Relaxed crystal structures

AgZn2O(BO3) (P1), relaxed in r2SCAN+rVV10:
{"group": "P1", "cell": {"a": 8.56, "b": 9.877, "c": 5.972, "alpha": 64.06, "beta": 103.35, "gamma": 90.02}, "sites": [["Ag", "1a", 0, 0, 0], ["Ag", "1a", 0.2094, 0.3108, 0.0127], ["Ag", "1a", 0.5098, 0.4197, 0.9825], ["Ag", "1a", 0.6964, 0.0866, 0.0309], ["Zn", "1a", 0.2234, 0.6646, 0.6382], ["Zn", "1a", 0.2272, 0.166, 0.6554], ["Zn", "1a", 0.3407, 0.9895, 0.3637], ["Zn", "1a", 0.3456, 0.4943, 0.3392], ["Zn", "1a", 0.7222, 0.9098, 0.6688], ["Zn", "1a", 0.7276, 0.4198, 0.6351], ["Zn", "1a", 0.8438, 0.7387, 0.369], ["Zn", "1a", 0.8484, 0.2445, 0.3433], ["B", "1a", 0.0327, 0.465, 0.4559], ["B", "1a", 0.0396, 0.9435, 0.5366], ["B", "1a", 0.5347, 0.7057, 0.4933], ["B", "1a", 0.5392, 0.2005, 0.5094], ["O", "1a", 0.2178, 0.0982, 0.0078], ["O", "1a", 0.2924, 0.5185, 0.9928], ["O", "1a", 0.7275, 0.3158, 0.991], ["O", "1a", 0.7846, 0.8847, 0.0142], ["O", "1a", 0.0345, 0.8023, 0.5453], ["O", "1a", 0.0392, 0.3284, 0.446], ["O", "1a", 0.1649, 0.5439, 0.4445], ["O", "1a", 0.1829, 0.0059, 0.5503], ["O", "1a", 0.3938, 0.7738, 0.4891], ["O", "1a", 0.4084, 0.2664, 0.5394], ["O", "1a", 0.533, 0.0683, 0.4839], ["O", "1a", 0.5361, 0.5771, 0.4574], ["O", "1a", 0.6787, 0.7639, 0.5347], ["O", "1a", 0.6795, 0.2693, 0.504], ["O", "1a", 0.8949, 0.5238, 0.4798], ["O", "1a", 0.8982, 0.0208, 0.5151]]}
